Relaxed structures from a DFT study of these cases:
- a 2-atom Ru cluster on bare TiN(111), ending in Ti
- a single Ru adatom on bare TiN(111), ending in Ti
- a 3-atom Ru cluster on bare TiN(111), ending in Ti
- a 4-atom Ru cluster on bare TiN(111), ending in Ti
- a 5-atom Ru cluster on bare TiN(111), ending in Ti
- a 6-atom Ru cluster on bare TiN(111), ending in Ti

They can include metastable forms and reference structures, such as a clean host or a free molecule. Learned potentials proposed many of the starting structures, and made any amorphous part.

A slab (N36O12Ru6Ti48), relaxed in PBEsol with the first 48 atoms held:
102
Lattice="10.3475 0 0 -5.1737 8.9612 0 0 0 26.7" pbc="T T F"
O 1.725 0 2
O 6.898 0 2
O -0.862 1.494 2
O 4.311 1.494 2
O 1.725 2.987 2
O 6.898 2.987 2
O -0.862 4.481 2
O 4.311 4.481 2
O -3.449 5.974 2
O 1.725 5.974 2
O -0.862 7.468 2
O 4.311 7.468 2
Ti 3.449 0 2.95
Ti 8.623 0 2.95
Ti 0.862 1.494 2.95
Ti 6.036 1.494 2.95
Ti -1.725 2.987 2.95
Ti 3.449 2.987 2.95
Ti 0.862 4.481 2.95
Ti 6.036 4.481 2.95
Ti -1.725 5.974 2.95
Ti 3.449 5.974 2.95
Ti -4.312 7.468 2.95
Ti 0.862 7.468 2.95
N 0 0 4.17
N 5.174 0 4.17
N 2.587 1.494 4.17
N 7.761 1.494 4.17
N 0 2.987 4.17
N 5.174 2.987 4.17
N -2.587 4.481 4.17
N 2.587 4.481 4.17
N 0 5.974 4.17
N 5.174 5.974 4.17
N -2.587 7.468 4.17
N 2.587 7.468 4.17
Ti 1.725 0 5.389
Ti 6.898 0 5.389
Ti -0.862 1.494 5.389
Ti 4.311 1.494 5.389
Ti 1.725 2.987 5.389
Ti 6.898 2.987 5.389
Ti -0.862 4.481 5.389
Ti 4.311 4.481 5.389
Ti -3.449 5.974 5.389
Ti 1.725 5.974 5.389
Ti -0.862 7.468 5.389
Ti 4.311 7.468 5.389
N 3.459 0.006 6.613
N 8.631 0.01 6.617
N 0.866 1.507 6.616
N 6.052 1.478 6.621
N 3.46 2.979 6.603
N 8.617 2.985 6.618
N 0.852 4.484 6.61
N 6.041 4.473 6.604
N -1.738 5.979 6.611
N 3.455 5.979 6.596
N -4.308 7.485 6.607
N 0.861 7.468 6.612
Ti 0.008 0.041 7.848
Ti 2.599 1.491 7.84
Ti 5.197 2.958 7.84
Ti 2.588 4.475 7.785
Ti 7.751 4.477 7.845
Ti -0.039 5.98 7.832
Ti 5.19 5.98 7.803
Ti -2.592 7.489 7.844
Ti 2.593 7.473 7.82
Ti 7.778 1.479 7.877
Ti -0.019 2.994 7.852
Ti 0.006 8.949 7.86
N 1.719 2.991 9.012
N 4.323 4.454 8.968
N 1.728 5.976 8.995
N 4.311 7.472 8.997
N 1.739 0.041 9.082
N -0.858 1.497 9.126
N 4.33 1.482 9.078
N 6.904 2.977 9.094
N -0.892 4.489 9.077
N -3.436 5.988 9.05
N -0.874 7.474 9.086
N 1.742 8.96 9.086
Ti 3.446 3.014 10.144
Ti 0.917 4.495 10.131
Ti -1.727 5.99 10.147
Ti 6.005 7.468 10.12
Ti 3.462 0.01 10.158
Ti 0.886 1.538 10.182
Ti 6.031 1.522 10.213
Ti -1.725 3.004 10.165
Ti 5.984 4.512 10.173
Ti 3.472 5.918 10.178
Ti 0.946 7.443 10.168
Ti 3.46 8.872 10.218
Ru 4.762 6.794 12.115
Ru 4.623 4.195 12.159
Ru 2.237 4.367 12.151
Ru 2.378 7.001 12.15
Ru 4.595 5.474 14.146
Ru 2.351 5.639 14.15

A slab (N36O12Ru6Ti48, net moment 2.5 μB), relaxed in PBEsol with the first 48 atoms held:
102
Lattice="10.3475 0 0 -5.1737 8.9612 0 0 0 26.7" pbc="T T F"
O 1.725 0 2
O 6.898 0 2
O -0.862 1.494 2
O 4.311 1.494 2
O 1.725 2.987 2
O 6.898 2.987 2
O -0.862 4.481 2
O 4.311 4.481 2
O -3.449 5.974 2
O 1.725 5.974 2
O -0.862 7.468 2
O 4.311 7.468 2
Ti 3.449 0 2.95
Ti 8.623 0 2.95
Ti 0.862 1.494 2.95
Ti 6.036 1.494 2.95
Ti -1.725 2.987 2.95
Ti 3.449 2.987 2.95
Ti 0.862 4.481 2.95
Ti 6.036 4.481 2.95
Ti -1.725 5.974 2.95
Ti 3.449 5.974 2.95
Ti -4.312 7.468 2.95
Ti 0.862 7.468 2.95
N 0 0 4.17
N 5.174 0 4.17
N 2.587 1.494 4.17
N 7.761 1.494 4.17
N 0 2.987 4.17
N 5.174 2.987 4.17
N -2.587 4.481 4.17
N 2.587 4.481 4.17
N 0 5.974 4.17
N 5.174 5.974 4.17
N -2.587 7.468 4.17
N 2.587 7.468 4.17
Ti 1.725 0 5.389
Ti 6.898 0 5.389
Ti -0.862 1.494 5.389
Ti 4.311 1.494 5.389
Ti 1.725 2.987 5.389
Ti 6.898 2.987 5.389
Ti -0.862 4.481 5.389
Ti 4.311 4.481 5.389
Ti -3.449 5.974 5.389
Ti 1.725 5.974 5.389
Ti -0.862 7.468 5.389
Ti 4.311 7.468 5.389
N 3.457 0.002 6.613
N 8.629 0.008 6.615
N 0.866 1.506 6.615
N 6.05 1.475 6.62
N 3.46 2.976 6.601
N 8.615 2.984 6.618
N 0.85 4.483 6.609
N 6.04 4.471 6.604
N -1.74 5.975 6.612
N 3.455 5.977 6.595
N -4.309 7.483 6.606
N 0.86 7.465 6.612
Ti 0.007 0.04 7.845
Ti 2.6 1.488 7.839
Ti 5.194 2.956 7.838
Ti 2.587 4.473 7.782
Ti 7.748 4.474 7.845
Ti -0.04 5.978 7.829
Ti 5.189 5.978 7.803
Ti -2.595 7.486 7.843
Ti 2.593 7.473 7.818
Ti 7.778 1.479 7.874
Ti -0.02 2.992 7.85
Ti 0.004 8.946 7.859
N 1.719 2.988 9.011
N 4.319 4.449 8.968
N 1.727 5.972 8.992
N 4.306 7.471 8.994
N 1.739 0.037 9.081
N -0.857 1.496 9.126
N 4.329 1.478 9.079
N 6.901 2.974 9.091
N -0.893 4.486 9.078
N -3.439 5.986 9.051
N -0.875 7.469 9.087
N 1.741 8.958 9.084
Ti 3.443 3.009 10.142
Ti 0.92 4.49 10.13
Ti -1.732 5.985 10.142
Ti 5.992 7.46 10.117
Ti 3.458 0.005 10.156
Ti 0.885 1.53 10.179
Ti 6.03 1.517 10.207
Ti -1.729 2.999 10.164
Ti 5.976 4.505 10.169
Ti 3.471 5.917 10.174
Ti 0.949 7.436 10.164
Ti 3.455 8.868 10.214
Ru 2.231 4.367 12.146
Ru 4.74 6.803 12.118
Ru 2.367 6.993 12.149
Ru 4.611 4.21 12.157
Ru 4.583 5.471 14.168
Ru 2.343 5.623 14.166

A slab (N36O12Ru6Ti48, net moment 2.4 μB), relaxed in r2SCAN+rVV10 with the first 48 atoms held:
102
Lattice="10.3475 0 0 -5.1737 8.9612 0 0 0 26.7" pbc="T T F"
O 1.725 0 2
O 6.898 0 2
O -0.862 1.494 2
O 4.311 1.494 2
O 1.725 2.987 2
O 6.898 2.987 2
O -0.862 4.481 2
O 4.311 4.481 2
O -3.449 5.974 2
O 1.725 5.974 2
O -0.862 7.468 2
O 4.311 7.468 2
Ti 3.449 0 2.95
Ti 8.623 0 2.95
Ti 0.862 1.494 2.95
Ti 6.036 1.494 2.95
Ti -1.725 2.987 2.95
Ti 3.449 2.987 2.95
Ti 0.862 4.481 2.95
Ti 6.036 4.481 2.95
Ti -1.725 5.974 2.95
Ti 3.449 5.974 2.95
Ti -4.312 7.468 2.95
Ti 0.862 7.468 2.95
N 0 0 4.17
N 5.174 0 4.17
N 2.587 1.494 4.17
N 7.761 1.494 4.17
N 0 2.987 4.17
N 5.174 2.987 4.17
N -2.587 4.481 4.17
N 2.587 4.481 4.17
N 0 5.974 4.17
N 5.174 5.974 4.17
N -2.587 7.468 4.17
N 2.587 7.468 4.17
Ti 1.725 0 5.389
Ti 6.898 0 5.389
Ti -0.862 1.494 5.389
Ti 4.311 1.494 5.389
Ti 1.725 2.987 5.389
Ti 6.898 2.987 5.389
Ti -0.862 4.481 5.389
Ti 4.311 4.481 5.389
Ti -3.449 5.974 5.389
Ti 1.725 5.974 5.389
Ti -0.862 7.468 5.389
Ti 4.311 7.468 5.389
N 3.457 0.011 6.612
N 8.623 0 6.625
N 0.87 1.48 6.62
N 6.044 1.507 6.62
N -1.717 2.977 6.611
N 3.449 2.987 6.625
N 0.868 4.469 6.612
N 6.023 4.482 6.612
N -1.724 5.974 6.604
N 3.434 5.974 6.62
N 0.868 7.48 6.612
N 6.023 7.466 6.612
Ti 5.191 0.03 7.84
Ti 0.017 2.958 7.84
Ti 7.741 4.447 7.8
Ti 0.039 5.974 7.8
Ti 5.14 5.974 7.84
Ti -2.606 7.502 7.8
Ti 2.597 1.488 7.861
Ti 7.771 1.499 7.861
Ti 5.173 2.999 7.861
Ti 2.577 4.475 7.861
Ti 2.577 7.474 7.861
Ti 5.174 8.95 7.861
N -0.853 4.464 9.014
N 6.879 5.974 9.014
N -0.853 7.484 9.014
N 1.724 0 9.062
N 6.908 0.015 9.084
N 4.319 1.509 9.084
N 9.493 1.478 9.084
N 1.734 2.973 9.084
N 6.898 2.987 9.062
N 4.294 4.48 9.084
N 1.725 5.974 9.062
N 4.294 7.469 9.084
Ti 8.623 0 10.228
Ti 6.008 1.446 10.243
Ti 0.835 1.542 10.244
Ti 3.449 2.987 10.228
Ti -1.724 5.974 10.157
Ti 3.505 5.974 10.244
Ti -1.689 3.044 10.277
Ti 0.796 4.478 10.277
Ti 6.067 4.54 10.277
Ti 6.067 7.409 10.278
Ti 0.796 7.47 10.277
Ti -1.689 8.905 10.278
Ru -0.091 3.144 12.046
Ru 5.354 5.974 12.046
Ru -0.09 8.806 12.046
Ru -2.504 4.628 12.062
Ru -0.17 5.976 12.062
Ru -2.502 7.322 12.062

A slab (N36O12Ru6Ti48), relaxed in RPBE with the first 48 atoms held:
102
Lattice="10.3475 0 0 -5.1737 8.9612 0 0 0 26.7" pbc="T T F"
O 1.725 0 2
O 6.898 0 2
O -0.862 1.494 2
O 4.311 1.494 2
O 1.725 2.987 2
O 6.898 2.987 2
O -0.862 4.481 2
O 4.311 4.481 2
O -3.449 5.974 2
O 1.725 5.974 2
O -0.862 7.468 2
O 4.311 7.468 2
Ti 3.449 0 2.95
Ti 8.623 0 2.95
Ti 0.862 1.494 2.95
Ti 6.036 1.494 2.95
Ti -1.725 2.987 2.95
Ti 3.449 2.987 2.95
Ti 0.862 4.481 2.95
Ti 6.036 4.481 2.95
Ti -1.725 5.974 2.95
Ti 3.449 5.974 2.95
Ti -4.312 7.468 2.95
Ti 0.862 7.468 2.95
N 0 0 4.17
N 5.174 0 4.17
N 2.587 1.494 4.17
N 7.761 1.494 4.17
N 0 2.987 4.17
N 5.174 2.987 4.17
N -2.587 4.481 4.17
N 2.587 4.481 4.17
N 0 5.974 4.17
N 5.174 5.974 4.17
N -2.587 7.468 4.17
N 2.587 7.468 4.17
Ti 1.725 0 5.389
Ti 6.898 0 5.389
Ti -0.862 1.494 5.389
Ti 4.311 1.494 5.389
Ti 1.725 2.987 5.389
Ti 6.898 2.987 5.389
Ti -0.862 4.481 5.389
Ti 4.311 4.481 5.389
Ti -3.449 5.974 5.389
Ti 1.725 5.974 5.389
Ti -0.862 7.468 5.389
Ti 4.311 7.468 5.389
N 3.456 0.01 6.647
N -1.717 2.978 6.647
N 0.867 4.47 6.647
N 6.024 4.482 6.647
N -1.724 5.974 6.639
N 0.867 7.479 6.647
N 6.024 7.466 6.647
N 8.623 0 6.658
N 0.869 1.482 6.656
N 6.043 1.506 6.656
N 3.449 2.987 6.658
N 3.435 5.974 6.656
Ti 5.19 0.029 7.901
Ti 2.597 1.486 7.919
Ti 7.771 1.501 7.919
Ti 0.017 2.958 7.902
Ti 5.175 3 7.919
Ti 2.575 4.476 7.919
Ti 7.743 4.45 7.861
Ti 0.035 5.974 7.861
Ti 5.14 5.974 7.901
Ti -2.604 7.498 7.861
Ti 2.575 7.473 7.919
Ti 5.175 8.949 7.919
N 1.724 0.002 9.148
N 6.897 2.986 9.147
N -0.852 4.463 9.096
N 1.726 5.974 9.148
N 6.878 5.974 9.096
N -0.852 7.486 9.097
N 6.91 0.013 9.165
N 4.317 1.51 9.165
N 9.491 1.477 9.165
N 1.736 2.974 9.165
N 4.294 4.477 9.165
N 4.294 7.471 9.165
Ti -1.724 5.974 10.245
Ti 8.623 0 10.315
Ti 6.008 1.445 10.333
Ti 0.834 1.542 10.333
Ti 3.449 2.987 10.315
Ti 3.505 5.974 10.332
Ti -1.693 3.041 10.367
Ti 0.799 4.48 10.368
Ti 6.067 4.535 10.367
Ti -4.28 7.413 10.368
Ti 0.8 7.468 10.367
Ti -1.693 8.907 10.368
Ru -0.103 3.163 12.205
Ru -2.504 4.627 12.218
Ru -0.169 5.976 12.219
Ru 5.377 5.973 12.205
Ru -2.503 7.323 12.219
Ru -0.102 8.785 12.205

A slab (N36O12Ru6Ti48, net moment 6.5 μB), relaxed in r2SCAN+rVV10 with the first 48 atoms held:
102
Lattice="10.3475 0 0 -5.1737 8.9612 0 0 0 26.7" pbc="T T F"
O 1.725 0 2
O 6.898 0 2
O -0.862 1.494 2
O 4.311 1.494 2
O 1.725 2.987 2
O 6.898 2.987 2
O -0.862 4.481 2
O 4.311 4.481 2
O -3.449 5.974 2
O 1.725 5.974 2
O -0.862 7.468 2
O 4.311 7.468 2
Ti 3.449 0 2.95
Ti 8.623 0 2.95
Ti 0.862 1.494 2.95
Ti 6.036 1.494 2.95
Ti -1.725 2.987 2.95
Ti 3.449 2.987 2.95
Ti 0.862 4.481 2.95
Ti 6.036 4.481 2.95
Ti -1.725 5.974 2.95
Ti 3.449 5.974 2.95
Ti -4.312 7.468 2.95
Ti 0.862 7.468 2.95
N 0 0 4.17
N 5.174 0 4.17
N 2.587 1.494 4.17
N 7.761 1.494 4.17
N 0 2.987 4.17
N 5.174 2.987 4.17
N -2.587 4.481 4.17
N 2.587 4.481 4.17
N 0 5.974 4.17
N 5.174 5.974 4.17
N -2.587 7.468 4.17
N 2.587 7.468 4.17
Ti 1.725 0 5.389
Ti 6.898 0 5.389
Ti -0.862 1.494 5.389
Ti 4.311 1.494 5.389
Ti 1.725 2.987 5.389
Ti 6.898 2.987 5.389
Ti -0.862 4.481 5.389
Ti 4.311 4.481 5.389
Ti -3.449 5.974 5.389
Ti 1.725 5.974 5.389
Ti -0.862 7.468 5.389
Ti 4.311 7.468 5.389
N 3.451 0.002 6.631
N 8.629 0.008 6.623
N 0.871 1.509 6.63
N 6.045 1.478 6.633
N 3.458 2.979 6.621
N 8.621 2.986 6.633
N 0.855 4.484 6.624
N 6.037 4.472 6.62
N -1.741 5.974 6.626
N 3.455 5.975 6.608
N -4.311 7.476 6.619
N 0.857 7.465 6.625
Ti 2.588 4.478 7.823
Ti -0.046 5.976 7.847
Ti 5.183 5.974 7.839
Ti 2.587 7.471 7.829
Ti 0.012 0.035 7.859
Ti 2.604 1.5 7.879
Ti 7.774 1.485 7.886
Ti -0.008 2.995 7.881
Ti 5.189 2.957 7.868
Ti 7.742 4.473 7.879
Ti -2.601 7.478 7.875
Ti -0.004 8.953 7.886
N 4.307 4.46 9.004
N 1.73 5.975 9.029
N 4.304 7.484 9.006
N 1.734 0.033 9.098
N -0.855 1.499 9.113
N 4.323 1.484 9.112
N 1.727 2.986 9.066
N 6.901 2.965 9.113
N -0.888 4.485 9.089
N -3.438 5.976 9.082
N -0.878 7.465 9.093
N 1.735 8.958 9.081
Ti 0.867 1.502 10.241
Ti -1.719 2.992 10.223
Ti 3.453 3.026 10.221
Ti 0.926 4.491 10.189
Ti 5.975 4.493 10.214
Ti -1.722 5.977 10.204
Ti 0.945 7.448 10.216
Ti 5.988 7.468 10.181
Ti 3.46 8.903 10.235
Ti -1.717 8.955 10.222
Ti 6.042 1.486 10.253
Ti 3.489 5.955 10.267
Ru 4.58 4.55 12.183
Ru 2.216 4.681 12.181
Ru 4.691 7.16 12.166
Ru 2.316 7.298 12.193
Ru 4.546 5.859 14.305
Ru 2.296 5.983 14.3

A slab (N36O12Ru6Ti48, net moment 4.5 μB), relaxed in RPBE with the first 48 atoms held:
102
Lattice="10.3475 0 0 -5.1737 8.9612 0 0 0 26.7" pbc="T T F"
O 1.725 0 2
O 6.898 0 2
O -0.862 1.494 2
O 4.311 1.494 2
O 1.725 2.987 2
O 6.898 2.987 2
O -0.862 4.481 2
O 4.311 4.481 2
O -3.449 5.974 2
O 1.725 5.974 2
O -0.862 7.468 2
O 4.311 7.468 2
Ti 3.449 0 2.95
Ti 8.623 0 2.95
Ti 0.862 1.494 2.95
Ti 6.036 1.494 2.95
Ti -1.725 2.987 2.95
Ti 3.449 2.987 2.95
Ti 0.862 4.481 2.95
Ti 6.036 4.481 2.95
Ti -1.725 5.974 2.95
Ti 3.449 5.974 2.95
Ti -4.312 7.468 2.95
Ti 0.862 7.468 2.95
N 0 0 4.17
N 5.174 0 4.17
N 2.587 1.494 4.17
N 7.761 1.494 4.17
N 0 2.987 4.17
N 5.174 2.987 4.17
N -2.587 4.481 4.17
N 2.587 4.481 4.17
N 0 5.974 4.17
N 5.174 5.974 4.17
N -2.587 7.468 4.17
N 2.587 7.468 4.17
Ti 1.725 0 5.389
Ti 6.898 0 5.389
Ti -0.862 1.494 5.389
Ti 4.311 1.494 5.389
Ti 1.725 2.987 5.389
Ti 6.898 2.987 5.389
Ti -0.862 4.481 5.389
Ti 4.311 4.481 5.389
Ti -3.449 5.974 5.389
Ti 1.725 5.974 5.389
Ti -0.862 7.468 5.389
Ti 4.311 7.468 5.389
N 3.454 5.977 6.644
N 3.456 0.003 6.66
N 8.628 0.007 6.664
N 0.865 1.505 6.662
N 6.048 1.478 6.667
N 3.459 2.98 6.651
N 8.617 2.984 6.666
N 0.854 4.483 6.657
N 6.039 4.474 6.652
N -1.738 5.976 6.658
N -4.31 7.481 6.654
N 0.861 7.465 6.66
Ti 0.009 0.039 7.924
Ti 2.6 1.49 7.917
Ti -0.018 2.994 7.931
Ti 5.196 2.959 7.919
Ti 2.586 4.478 7.867
Ti 7.748 4.476 7.926
Ti -0.04 5.977 7.907
Ti 5.189 5.979 7.886
Ti -2.595 7.484 7.923
Ti 2.591 7.472 7.903
Ti 0.004 8.949 7.936
Ti 7.777 1.48 7.952
N 1.717 2.988 9.119
N 4.317 4.454 9.082
N 1.726 5.973 9.107
N 4.306 7.471 9.105
N 1.739 0.036 9.176
N -0.857 1.498 9.217
N 4.329 1.478 9.176
N 6.903 2.975 9.195
N -0.89 4.487 9.172
N -3.439 5.986 9.154
N -0.876 7.469 9.177
N 1.74 8.959 9.186
Ti 3.458 0.003 10.306
Ti 0.882 1.525 10.331
Ti -1.726 3 10.315
Ti 3.445 2.999 10.286
Ti 0.915 4.488 10.288
Ti 5.981 4.504 10.325
Ti 3.472 5.921 10.347
Ti -1.727 5.984 10.293
Ti 0.939 7.444 10.312
Ti 5.998 7.467 10.268
Ti 6.03 1.513 10.358
Ti 3.458 8.88 10.361
Ru 2.221 4.329 12.346
Ru 4.758 6.821 12.314
Ru 2.337 7.003 12.345
Ru 4.632 4.182 12.359
Ru 4.594 5.466 14.435
Ru 2.317 5.605 14.431
